Relaxed surfaces of Si21P3Zn3Hg (P-31m)

Miller indices refer to the conventional cell with roughly a = 6.7 Å, c = 30.2 Å. A slab's termination, or an adsorbate's site, needn't be the most stable one. Unless it was free, the lattice is the bulk crystal's, which may come from another functional.

A (21-33) slab (10 Hg, 30 P, 210 Si and 30 Zn atoms), relaxed in r2SCAN+rVV10 with the first 109 atoms held:
280
Lattice="17.7967 0 0 -1.2712 30.8701 0 0 0 25.3661" pbc="T T F"
Zn 5.085 18.42 10.639
Si 14.831 21.777 10.656
Si 12.712 24.985 10.704
Si 9.746 0.533 10.801
Si 7.627 3.742 10.849
Si 2.965 21.015 10.823
Si 10.593 28.194 10.752
Si 5.509 6.951 10.897
Si 3.389 10.17 10.943
Si 0.848 24.233 10.868
Si 16.526 27.443 10.917
Si 13.559 2.99 11.014
Si 14.407 30.651 10.965
Si 11.441 6.199 11.062
Si 9.323 9.407 11.11
Zn 1.271 12.835 11.111
P 7.202 12.546 11.175
P 2.967 18.795 11.308
Zn 8.898 18.506 11.372
Si 0.847 21.934 11.372
Si 16.526 25.142 11.421
Si 13.559 0.69 11.518
Si 6.781 21.172 11.54
Si 14.407 28.351 11.469
Si 11.441 3.899 11.566
Si 9.322 7.108 11.614
Si 4.661 24.39 11.585
Si 2.542 27.599 11.634
Si 17.373 3.147 11.731
Si 7.204 10.327 11.66
Si 0.424 30.808 11.682
Si 15.254 6.356 11.779
Si 13.135 9.564 11.827
Zn 5.085 12.921 11.844
P 11.017 12.703 11.89
Hg 8.898 15.828 11.958
P 6.779 18.952 12.025
Zn 12.712 18.663 12.088
Si 4.661 22.091 12.088
Si 2.542 25.299 12.138
Si 17.373 0.847 12.235
Si 0.424 28.508 12.186
Si 15.254 4.056 12.283
Si 13.136 7.265 12.331
Si 10.594 21.328 12.255
Si 8.475 24.547 12.302
Si 5.509 0.095 12.399
Si 3.39 3.304 12.448
Si 11.017 10.484 12.379
Si 6.356 27.756 12.351
Si 1.271 6.513 12.496
Si 16.949 9.722 12.545
Zn 8.898 13.149 12.545
P 14.831 12.86 12.609
Hg 12.712 15.985 12.675
P 10.593 19.11 12.743
Zn 16.526 18.891 12.79
Si 8.475 22.248 12.806
Si 6.356 25.456 12.855
Si 4.237 28.665 12.903
Si 3.39 1.004 12.951
Si 1.271 4.213 13
Si 16.949 7.422 13.048
Si 14.406 21.486 12.973
Si 12.288 24.704 13.019
Si 9.322 0.252 13.116
Si 14.83 10.641 13.094
Si 10.17 27.914 13.068
Si 7.203 3.461 13.164
Si 5.085 6.67 13.213
Si 2.967 9.878 13.261
P 0.846 13.017 13.326
Zn 12.712 13.306 13.262
Zn 2.542 18.977 13.522
P 14.408 19.266 13.459
Si 12.288 22.405 13.523
Si 10.17 25.614 13.571
Si 8.051 28.822 13.62
Si 7.203 1.161 13.668
Si 5.085 4.37 13.717
Si 0.425 21.643 13.691
Si 16.102 24.862 13.736
Si 13.136 0.409 13.833
Si 2.966 7.579 13.765
Si 0.849 10.798 13.811
Si 13.983 28.071 13.785
Si 11.017 3.618 13.881
Si 8.898 6.827 13.93
Si 6.779 10.035 13.978
P 4.661 13.174 14.041
Zn 16.526 13.392 13.994
Hg 2.542 16.299 14.109
Zn 6.356 19.135 14.239
P 0.423 19.423 14.175
Si 16.102 22.562 14.239
Si 13.983 25.77 14.288
Si 11.865 28.979 14.337
Si 11.017 1.318 14.385
Si 8.898 4.527 14.434
Si 4.238 21.799 14.406
Si 16.949 0.566 14.55
Si 6.78 7.736 14.482
Si 4.661 10.955 14.529
Si 2.119 25.019 14.453
Si 0 28.228 14.501
Si 14.831 3.775 14.598
Si 12.712 6.984 14.647
Si 10.593 10.193 14.696
Zn 2.542 13.62 14.696
P 6.114 11.438 7.17
Si 8.282 8.598 7.304
P 1.297 18.135 7.429
Zn 3.437 17.589 7.744
Si 1.554 20.299 7.789
Si -0.578 21.207 7.771
Si -0.602 30.215 7.771
Si 14.279 5.801 7.873
Si 5.565 20.308 7.878
Si 3.59 23.611 7.899
Si 15.287 24.449 7.921
Si 13.146 27.599 7.908
Si 10.18 3.039 7.976
P 9.843 12.047 8.04
Si 11.105 30.826 7.978
Si -0.426 23.498 8.115
Si 15.28 26.742 8.142
Si 12.351 2.243 8.238
Si 13.204 29.893 8.201
Si 10.397 5.308 8.257
Si 6.41 9.577 8.29
Hg 8.467 14.535 8.415
Hg 3.442 14.918 8.426
Zn 7.506 16.909 8.358
P 5.531 18.051 8.383
Si 5.212 27.006 8.402
Si 8.572 6.672 8.523
Zn 4.477 12.065 8.531
Si 3.523 21.326 8.514
Si 1.557 24.551 8.556
Si 1.324 26.855 8.593
Si -0.676 28.019 8.62
Si 16.429 0.129 8.663
Si 16.136 2.418 8.688
Si 14.149 3.598 8.721
Si 11.833 8.849 8.696
Si 12.233 6.566 8.78
Si 9.706 9.879 8.771
P 13.638 12.188 8.773
Zn 7.647 12.021 8.944
Si 9.286 20.606 8.877
P 9.174 18.371 9.011
Zn 11.319 17.992 9.098
Si 7.143 21.432 9.2
Si 7.123 23.742 9.232
Si 11.181 23.946 9.224
Si 5.073 24.803 9.264
Si 3.232 27.888 9.318
Si 2.122 0.245 9.38
Si 2.255 2.563 9.427
Si 6.054 2.844 9.359
Si 3.939 6.019 9.434
Si 2.968 30.182 9.388
Si 0.177 3.575 9.452
Si 0.075 5.881 9.549
Si 15.705 6.715 9.51
Si 15.688 9.035 9.477
Si 1.784 9.26 9.498
Si 13.619 10.106 9.471
P -0.316 12.4 9.502
Si 13.173 20.666 9.471
Zn 11.511 12.453 9.626
Hg 16.191 14.983 9.558
Zn 15.392 17.422 9.655
Zn 1.333 18.227 9.791
P 13.336 18.423 9.802
Si 11.09 21.669 9.914
Si 8.791 27.032 9.921
Si 6.695 30.271 9.899
Si 9.079 24.734 9.952
Si 6.665 27.952 9.981
Si 6.002 0.605 10.082
Si -0.857 20.859 10.095
Si 4.046 3.785 10.163
Si 1.943 7.022 10.2
Si -0.273 10.245 10.207
Si 14.813 24.076 10.187
Si 12.712 27.277 10.21
Si 9.744 2.854 10.306
Si 10.583 30.495 10.254
Si 5.509 9.238 10.428
Zn 15.264 12.539 10.352
Si 7.577 6.02 10.462
P 3.403 12.399 10.455
P -0.765 18.645 10.594
Hg 1.393 15.662 10.914
Hg 6.124 16.363 14.487
P 8.327 13.321 14.754
P 4.221 19.573 14.906
Si 2.118 22.731 14.926
Si 0.054 25.953 14.885
Zn 10.053 19.352 15.009
Si 15.679 29.117 15.037
Si 14.84 1.474 15.093
Si 12.711 4.692 15.142
Si 5.633 24.969 15.142
Si 10.611 7.887 15.183
Si 7.777 21.711 15.171
Si 3.56 28.195 15.184
Si 2.897 0.489 15.267
Si 8.461 11.094 15.273
Si 0.979 4.003 15.37
Si 16.648 4.901 15.431
Si 16.38 7.19 15.394
Si 0.937 1.69 15.452
Si 14.527 10.259 15.461
Si 12.458 11.266 15.649
Zn 10.272 13.749 15.637
Zn 6.249 13.818 15.596
P 12.449 13.5 15.657
Zn 13.791 19.661 15.659
Si 9.632 22.947 15.709
P 7.929 19.601 15.822
Si 11.693 21.859 15.831
Si 9.661 25.262 15.819
Si 7.5 26.098 15.789
Si 5.779 22.749 15.866
Si 3.662 25.97 15.929
Si 7.422 28.402 15.892
Si 5.35 29.417 15.916
Si 6.769 0.861 15.97
Si 4.653 1.793 15.958
Si 4.401 4.088 16.034
Hg 0.172 17.186 16.042
Si 1.562 29.129 16.003
Si 2.584 7.192 16.092
Si 14.287 7.995 16.088
Si 0.515 8.23 16.104
Si 0.299 10.532 16.129
P 16.131 13.597 16.275
Zn 14.236 14.808 16.314
Zn -0.139 19.889 16.478
Si 15.563 22.115 16.531
Hg 14.72 17.302 16.572
P 11.694 19.792 16.561
Si 13.445 23.142 16.613
Si 13.099 25.413 16.566
Si 11.238 28.367 16.62
Si 10.258 0.97 16.685
Si 8.32 3.939 16.733
Si 9.26 29.553 16.655
Si 6.323 5.099 16.756
Si 6.098 7.398 16.792
Si 4.245 10.512 16.846
Zn 0.169 14.733 16.811
Zn 3.164 20.025 16.797
Si -1 25.268 16.774
Si 2.421 4.981 16.94
Si 16.039 11.379 16.914
Si 1.158 22.357 17.033
Si 14.964 26.627 17.04
Si 12.221 2.056 17.147
Si 2.162 11.526 17.07
P 2.185 13.749 17.057
Si 13.053 29.698 17.1
Si 10.166 5.21 17.21
Si 8.093 8.425 17.252
P 15.507 19.971 17.309
Si 14.312 1.115 17.363
Si 12.293 4.349 17.443
Si 15.215 28.884 17.354
Si 10.181 7.501 17.461
Si 11.073 26.173 17.472
Si 8.227 1.749 17.583
Si 4.07 8.273 17.571
Si 8.291 10.717 17.61
Si 6.172 11.628 17.584
Zn 4.274 14.021 17.719
P 6.438 13.798 17.963
Si -0.739 23.34 17.971
P 1.491 20.513 18.162

A (3-1-22) slab (10 Hg, 30 P, 210 Si and 30 Zn atoms), relaxed in r2SCAN+rVV10 with the first 102 atoms held:
280
Lattice="17.7967 0 0 -5.0848 30.475 0 0 0 24.9499" pbc="T T F"
Si -0.848 8.257 10.506
Si 11.441 23.719 10.538
Si 11.017 9.029 10.619
Si 1.695 29.246 10.604
Hg 1.271 14.389 10.659
Si 9.321 19.749 10.701
Si -4.237 30.007 10.715
Si 8.898 5.06 10.78
Si 3.39 20.521 10.814
Si 2.966 5.821 10.892
P 11.017 11.277 10.946
Si 11.441 26.049 10.879
Zn 5.085 11.498 10.979
Si 5.509 26.81 10.99
Si 0.847 1.862 11.055
Zn 1.271 17.103 11.056
P 13.135 17.395 11.098
Si 12.712 2.624 11.166
Si 2.967 8.151 11.232
Si 3.39 22.851 11.153
Si 14.83 8.923 11.344
Si -2.542 23.612 11.265
Si 5.509 29.14 11.33
Si 13.137 19.643 11.427
Si -0.424 29.901 11.441
Si 12.712 4.954 11.507
Si 7.203 20.415 11.54
Si 6.78 5.715 11.618
Si -2.542 25.942 11.605
P 14.831 11.171 11.674
Zn 8.898 11.464 11.716
Si 9.322 26.704 11.716
Si 4.661 1.756 11.781
Zn 5.085 17.068 11.792
P -0.848 17.289 11.826
Si 16.526 2.517 11.893
Si 7.203 22.745 11.88
Si 6.779 8.045 11.958
Si 1.271 23.506 11.991
Si 0.849 8.817 12.07
Hg 8.898 14.177 12.112
Si 9.322 29.034 12.056
Si 16.526 4.847 12.233
Si -0.847 19.537 12.152
Si 3.39 29.795 12.167
Si 10.593 5.609 12.344
Si 11.017 20.309 12.265
Si 1.271 25.836 12.331
P 0.846 11.065 12.399
Zn 12.712 11.358 12.442
Si 13.136 26.598 12.442
Si 8.475 1.65 12.508
Zn 8.898 16.89 12.508
Si 2.542 2.412 12.619
P 2.967 17.183 12.55
Si 11.017 22.639 12.606
Si 10.593 7.939 12.685
Si 5.085 23.4 12.717
Si 4.661 8.711 12.798
Hg 12.712 14.071 12.838
Si -4.661 28.928 12.782
Si 2.965 19.431 12.879
Si 7.203 29.689 12.894
Si 2.542 4.742 12.959
Si -2.966 20.203 12.992
Si 14.407 5.503 13.07
P 4.661 10.959 13.124
Si 5.085 25.73 13.057
Si 12.288 1.544 13.234
Zn -1.271 11.18 13.158
Zn 12.712 16.784 13.234
Si -0.847 26.492 13.168
Si 6.356 2.306 13.345
P 6.779 17.077 13.276
Si -2.966 22.533 13.332
Si 14.407 7.833 13.41
Si 8.898 23.294 13.443
Si 8.474 8.605 13.523
Si -0.847 28.822 13.509
Si 6.781 19.325 13.606
Si 11.017 29.583 13.62
Si 6.356 4.636 13.685
Si 0.847 20.097 13.718
Si 0.424 5.397 13.797
Si 8.898 25.624 13.783
P 8.475 10.853 13.852
Zn 2.542 11.145 13.894
Si 2.966 26.386 13.895
Si 16.102 1.438 13.96
Zn -1.271 16.75 13.971
P 10.593 16.971 14.004
Si 10.17 2.199 14.071
Si 0.423 7.727 14.136
Si 0.848 22.427 14.058
Si 12.289 8.499 14.249
Si 12.712 23.188 14.169
Si 2.966 28.716 14.235
Hg 2.542 13.859 14.29
Si 10.594 19.219 14.33
Si -2.966 29.477 14.346
Si 10.17 4.529 14.412
Si 4.661 19.991 14.444
Si 2.547 6.205 7.332
P 9.749 9.872 7.271
P 11.052 18.15 7.318
Si 2.896 21.083 7.375
Si 5.117 27.171 7.445
Si 17.145 2.373 7.456
Si 12.322 2.924 7.534
Si 9.804 25.639 7.46
Si -2.96 23.894 7.667
Si -2.445 30.45 7.732
Zn 5.349 11.528 7.78
Si 0.268 0.327 7.896
Zn 7.845 11.027 7.87
P 13.659 11.367 7.922
Hg 4.623 14.114 7.863
P -2.534 17.852 7.937
Si 7.386 20.125 7.88
Si 7.103 4.834 7.985
Si 5.115 6.301 7.978
Si 1.6 8.203 8.042
Si 11.445 20.092 8.03
Si 5.351 21.301 7.976
Si 7.668 27.035 8.047
Si 14.529 9.416 8.11
Zn -0.346 17.564 8.12
Si 1.963 23.072 8.069
Si 5.853 23.561 8.101
Si 5.516 8.664 8.242
Si 14.865 2.992 8.252
Si 11.421 4.92 8.314
Si 4.222 29.177 8.29
P -0.301 11.584 8.408
Si -0.329 23.97 8.354
Si -3.819 25.903 8.424
Si 2.088 30.261 8.388
Si -0.631 9.408 8.487
Zn 3.742 16.489 8.5
Si 3.072 2.01 8.635
Si 9.232 5.989 8.627
Zn 11.409 10.977 8.562
Si 9.453 21.216 8.597
Si 11.718 26.789 8.676
Si 7.172 2.416 8.786
P 1.75 17.642 8.817
Si -2.321 19.821 8.85
Zn 7.623 17.954 8.851
Si 7.97 29.137 8.91
Si 1.047 3.072 8.968
Si 15.162 5.133 9.01
Si 9.335 8.447 8.976
Si 9.65 23.591 8.969
Si 1.816 19.923 9.138
Si 3.805 24.057 9.134
Si -0.065 26.144 9.085
Si 11.886 29.175 9.115
Si 1.351 5.374 9.247
Si 3.408 9.264 9.164
P 3.439 11.491 9.341
Si 13.391 20.772 9.342
Si 5.992 30.297 9.282
Si 3.901 26.362 9.368
Si 11.098 2.171 9.53
Si 13.103 6.074 9.458
Zn 15.419 11.734 9.458
Zn 11.526 17.545 9.464
P 5.47 17.569 9.558
Si 13.612 23.114 9.643
Si -2.138 27.089 9.555
Si 5.027 2.818 9.718
Si 13.167 8.366 9.738
Si 7.469 23.861 9.836
Si 7.184 9.012 9.895
Si 5.524 19.817 9.949
Si -2.142 29.418 9.858
Si -0.378 20.584 10.013
Si 9.833 30.042 9.964
Si 5.08 5.156 10.077
P 7.228 11.269 10.142
Zn 1.224 11.573 10.138
Si -0.776 5.963 10.15
Si 7.586 26.163 10.241
Si 1.78 26.955 10.247
Hg -2.152 14.382 10.329
Zn -2.545 17.189 10.256
P 9.339 17.52 10.298
Si 14.822 1.927 10.362
Si 8.893 2.753 10.41
Si -0.437 22.913 10.466
Hg 4.739 14.256 11.462
Hg -0.925 13.992 13.488
Si 4.251 5.335 14.483
Si 12.717 25.495 14.54
Hg 5.966 13.866 14.621
Si 6.788 26.321 14.588
Si 2.034 1.293 14.703
Si 14.024 2.085 14.709
P 12.272 10.728 14.652
Zn 6.358 11.059 14.693
Zn 2.59 16.674 14.811
P 14.382 16.979 14.808
Si 4.59 22.285 14.8
Si 4.191 7.664 14.937
Si -1.267 23.092 14.873
Si 16.086 8.431 15
Si 6.693 28.681 14.986
Si 14.142 4.387 15.114
Si 14.426 19.236 15.055
Si 0.871 29.305 15.092
Si 8.443 19.881 15.211
Si -1.214 25.43 15.232
Si 7.999 5.134 15.307
Si 5.952 1.159 15.395
P -1.657 10.679 15.392
Si 10.512 26.077 15.419
Zn 10.084 10.703 15.486
Zn 6.191 16.514 15.492
Si 8.507 22.174 15.492
Si -0.087 1.886 15.582
Si 8.22 7.476 15.607
P 0.374 16.756 15.609
Si 2.463 22.874 15.703
Si 10.533 28.426 15.668
Si 0.009 4.191 15.816
Si 1.998 8.325 15.812
Si 0.406 18.984 15.786
Si 4.639 29.548 15.834
Si 3.879 2.103 15.865
Si 6.449 23.115 15.94
Si 11.96 4.657 15.981
Si 12.276 19.801 15.974
Si 2.767 25.176 15.981
Si 8.556 29.586 16.04
Si 6.135 8.427 16.1
Zn 13.987 10.294 16.099
P 2.064 10.606 16.133
Si -3.359 25.832 16.164
Si 9.892 1.458 16.274
Si 12.378 22.259 16.323
Si 0.742 26.238 16.315
Si 12.157 7.032 16.353
Zn 10.201 17.271 16.387
Si 7.632 2.345 16.525
Zn 0.072 11.759 16.45
P 4.114 16.664 16.542
Si 4.445 18.84 16.463
Si 4.143 4.277 16.596
Si 10.189 23.328 16.636
Si -3.359 28.462 16.562
Si -1.703 19.584 16.708
Si 6.745 25.256 16.698
Si 12.304 29.546 16.66
Si 15.758 4.687 16.849
Zn 4.16 10.684 16.83
Si 7.082 18.832 16.839
Si 13.942 1.213 16.903
Si 1.85 5.176 16.881
Si 10.166 8.156 16.92
Si 2.214 20.045 16.908
Si 16.259 6.947 16.974
P 6.347 10.396 17.013
P 7.951 16.881 17.028
Si -1.301 21.947 16.972
Si -3.289 23.414 16.964
Si 14.225 8.123 17.07
Hg -0.81 14.134 17.087
Zn 13.765 17.221 17.08
Si 3.545 27.921 17.054
Zn -1.536 16.72 17.17
Si 1.173 28.273 17.218
Si 6.774 4.353 17.283
Si 9.289 25.324 17.416
Si 16.494 1.077 17.505
Si 11.807 2.609 17.49
Si 4.466 25.875 17.494
Si 0.918 7.165 17.575
P 10.558 10.098 17.631
Si 1.267 22.043 17.618
P 11.862 18.376 17.678

A (3-1-22) slab (10 Hg, 30 P, 210 Si and 30 Zn atoms), relaxed in r2SCAN+rVV10 with the first 102 atoms held:
280
Lattice="17.7967 0 0 -5.0848 30.475 0 0 0 24.9499" pbc="T T F"
Si -0.848 8.257 10.506
Si 11.441 23.719 10.538
Si 11.017 9.029 10.619
Si 1.695 29.246 10.604
Hg 1.271 14.389 10.659
Si 9.321 19.749 10.701
Si -4.237 30.007 10.715
Si 8.898 5.06 10.78
Si 3.39 20.521 10.814
Si 2.966 5.821 10.892
P 11.017 11.277 10.946
Si 11.441 26.049 10.879
Zn 5.085 11.498 10.979
Si 5.509 26.81 10.99
Si 0.847 1.862 11.055
Zn 1.271 17.103 11.056
P 13.135 17.395 11.098
Si 12.712 2.624 11.166
Si 2.967 8.151 11.232
Si 3.39 22.851 11.153
Si 14.83 8.923 11.344
Si -2.542 23.612 11.265
Si 5.509 29.14 11.33
Si 13.137 19.643 11.427
Si -0.424 29.901 11.441
Si 12.712 4.954 11.507
Si 7.203 20.415 11.54
Si 6.78 5.715 11.618
Si -2.542 25.942 11.605
P 14.831 11.171 11.674
Zn 8.898 11.464 11.716
Si 9.322 26.704 11.716
Si 4.661 1.756 11.781
Zn 5.085 17.068 11.792
P -0.848 17.289 11.826
Si 16.526 2.517 11.893
Si 7.203 22.745 11.88
Si 6.779 8.045 11.958
Si 1.271 23.506 11.991
Si 0.849 8.817 12.07
Hg 8.898 14.177 12.112
Si 9.322 29.034 12.056
Si 16.526 4.847 12.233
Si -0.847 19.537 12.152
Si 3.39 29.795 12.167
Si 10.593 5.609 12.344
Si 11.017 20.309 12.265
Si 1.271 25.836 12.331
P 0.846 11.065 12.399
Zn 12.712 11.358 12.442
Si 13.136 26.598 12.442
Si 8.475 1.65 12.508
Zn 8.898 16.89 12.508
Si 2.542 2.412 12.619
P 2.967 17.183 12.55
Si 11.017 22.639 12.606
Si 10.593 7.939 12.685
Si 5.085 23.4 12.717
Si 4.661 8.711 12.798
Hg 12.712 14.071 12.838
Si -4.661 28.928 12.782
Si 2.965 19.431 12.879
Si 7.203 29.689 12.894
Si 2.542 4.742 12.959
Si -2.966 20.203 12.992
Si 14.407 5.503 13.07
P 4.661 10.959 13.124
Si 5.085 25.73 13.057
Si 12.288 1.544 13.234
Zn -1.271 11.18 13.158
Zn 12.712 16.784 13.234
Si -0.847 26.492 13.168
Si 6.356 2.306 13.345
P 6.779 17.077 13.276
Si -2.966 22.533 13.332
Si 14.407 7.833 13.41
Si 8.898 23.294 13.443
Si 8.474 8.605 13.523
Si -0.847 28.822 13.509
Si 6.781 19.325 13.606
Si 11.017 29.583 13.62
Si 6.356 4.636 13.685
Si 0.847 20.097 13.718
Si 0.424 5.397 13.797
Si 8.898 25.624 13.783
P 8.475 10.853 13.852
Zn 2.542 11.145 13.894
Si 2.966 26.386 13.895
Si 16.102 1.438 13.96
Zn -1.271 16.75 13.971
P 10.593 16.971 14.004
Si 10.17 2.199 14.071
Si 0.423 7.727 14.136
Si 0.848 22.427 14.058
Si 12.289 8.499 14.249
Si 12.712 23.188 14.169
Si 2.966 28.716 14.235
Hg 2.542 13.859 14.29
Si 10.594 19.219 14.33
Si -2.966 29.477 14.346
Si 10.17 4.529 14.412
Si 4.661 19.991 14.444
Si 2.489 6.066 7.26
P 9.979 9.747 7.25
P 11.035 18.133 7.327
Si 2.865 21.088 7.337
Si 5.134 27.147 7.425
Si 9.815 25.641 7.461
Si 17.068 2.363 7.624
Si 12.423 2.978 7.607
Si -2.973 23.902 7.666
Si 2.627 0.017 7.751
P 13.758 11.367 7.839
Si 0.253 0.331 7.869
Si 5.134 6.063 7.91
Zn 5.425 10.745 7.934
P -2.598 17.842 7.916
Si 7.374 20.151 7.872
Si 7.22 4.744 8.034
Si 1.514 8.064 7.958
Si 11.426 20.079 8.035
Si 5.327 21.305 7.962
Si 7.687 27.034 8.046
Zn 8.294 10.952 8.078
Zn -0.419 17.566 8.083
Si 1.948 23.08 8.066
Si 5.839 23.555 8.112
Si 14.558 9.393 8.15
Si 11.535 4.969 8.331
Si 4.25 29.152 8.283
Si 14.882 3.204 8.384
Si 15.3 5.525 8.416
Si 5.47 8.361 8.383
P -0.265 11.559 8.383
Si -0.34 23.976 8.359
Si -3.828 25.913 8.433
Si 2.123 30.248 8.398
Si -0.675 9.38 8.473
Si 9.315 5.922 8.613
Zn 11.586 10.928 8.599
Hg 3.591 14.105 8.591
Zn 3.652 16.692 8.647
Si 9.446 21.223 8.597
Si 3.063 2.045 8.652
Si 11.712 26.8 8.676
Si 7.195 2.396 8.794
P 1.65 17.727 8.832
Zn 7.667 17.978 8.798
Si -2.354 19.796 8.877
Si 7.989 29.139 8.91
Si 1.048 3.135 8.97
Si 9.395 8.354 8.96
Si 9.649 23.594 8.968
Si 3.309 9.135 9.114
Si 1.788 20.001 9.143
Si 3.786 24.059 9.13
Si -0.064 26.153 9.089
Si 11.889 29.186 9.116
Si 1.286 5.45 9.297
P 3.508 11.437 9.263
Si 13.367 20.773 9.347
Si 6.006 30.29 9.286
Si 3.907 26.367 9.361
Si 11.125 2.163 9.51
Si 13.265 6.031 9.472
Zn 15.455 11.706 9.461
Zn 11.517 17.532 9.471
P 5.518 17.545 9.563
Si 13.608 23.116 9.642
Si -2.141 27.097 9.556
Si 5.036 2.812 9.719
Si 13.173 8.319 9.754
Si 7.468 23.858 9.834
Si 7.222 8.941 9.874
Si 5.527 19.816 9.937
Si -2.142 29.428 9.856
Si -0.408 20.598 10.028
Si 9.842 30.066 9.969
Si 5.064 5.145 10.09
Si -0.901 5.948 10.131
P 7.228 11.231 10.087
Zn 1.208 11.52 10.132
Hg -2.173 14.398 10.135
Zn -2.546 17.184 10.238
Si 7.586 26.164 10.24
Si 1.784 26.954 10.248
P 9.331 17.515 10.298
Si 14.825 1.946 10.354
Si 8.926 2.746 10.412
Si -0.443 22.925 10.47
Hg 4.903 14.223 11.719
Hg -1.089 14.025 13.231
Si 4.257 5.323 14.48
Si 12.685 25.502 14.538
Si 6.785 26.302 14.596
Si 2.029 1.294 14.701
Si 14.024 2.084 14.71
P 12.279 10.733 14.652
Zn 6.36 11.064 14.712
Hg 5.986 13.85 14.815
Zn 2.606 16.728 14.818
Si 4.714 22.3 14.819
Si 4.222 7.65 14.922
P 14.382 17.017 14.862
Si -1.25 23.103 14.86
Si 16.083 8.432 15.013
Si 6.683 28.657 14.981
Si 14.143 4.39 15.116
Si 14.388 19.307 15.076
Si 0.871 29.295 15.094
Si 8.437 19.929 15.196
Si -1.223 25.436 15.23
Si 8.002 5.132 15.307
Si 5.955 1.151 15.394
P -1.704 10.703 15.387
Si 10.486 26.085 15.44
Zn 10.094 10.716 15.479
Zn 6.156 16.542 15.489
Si 8.346 22.217 15.478
Si -0.093 1.881 15.589
Si 8.243 7.475 15.603
P 0.306 16.811 15.687
Si 2.527 22.798 15.653
Si 10.519 28.433 15.664
Si 0.027 4.189 15.82
Si 2.026 8.247 15.807
Si 0.505 19.113 15.836
Si 4.636 29.537 15.834
Si 3.878 2.095 15.861
Si 11.961 4.654 15.982
Si 12.215 19.894 15.99
Si 2.765 25.113 15.98
Si 8.537 29.584 16.04
Si 6.167 8.451 16.072
P 2.163 10.521 16.118
Zn 13.943 10.27 16.151
Si -3.382 25.852 16.156
Si 9.898 1.448 16.274
Zn 0.161 11.556 16.302
Si 12.295 22.326 16.337
Si 0.751 26.203 16.298
Si 12.165 7.025 16.352
Hg 0.223 14.143 16.359
Zn 10.024 17.32 16.351
Si 7.641 2.335 16.517
Si 4.489 18.868 16.477
Si 6.31 22.722 16.534
Si 4.154 4.271 16.591
P 4.079 16.689 16.567
Si -1.656 19.887 16.567
Si 10.075 23.279 16.619
Si 6.728 25.044 16.566
Si -3.394 28.475 16.552
Si 12.276 29.571 16.667
Si 15.771 4.693 16.838
Si 7.053 18.855 16.8
Si 13.923 1.214 16.904
Si 1.865 5.168 16.884
Si 10.184 8.169 16.915
Zn 4.232 10.682 16.867
Zn 13.316 17.296 16.872
Si -3.406 23.504 16.916
Si 16.283 6.943 16.988
P 6.411 10.406 17.034
Zn -1.611 17.503 17.016
Si 2.3 20.184 16.992
Si -1.32 22.185 17.04
Si 14.236 8.097 17.078
P 7.853 16.881 17.111
Si 3.56 27.917 17.081
Si 1.187 28.231 17.199
Si 6.787 4.346 17.283
Si 9.187 25.27 17.343
Si 4.542 25.885 17.326
Si 16.476 1.101 17.525
Si 11.795 2.607 17.489
Si 0.948 7.16 17.613
P 10.575 10.115 17.623
P 11.631 18.501 17.7
Si 1.324 22.182 17.689
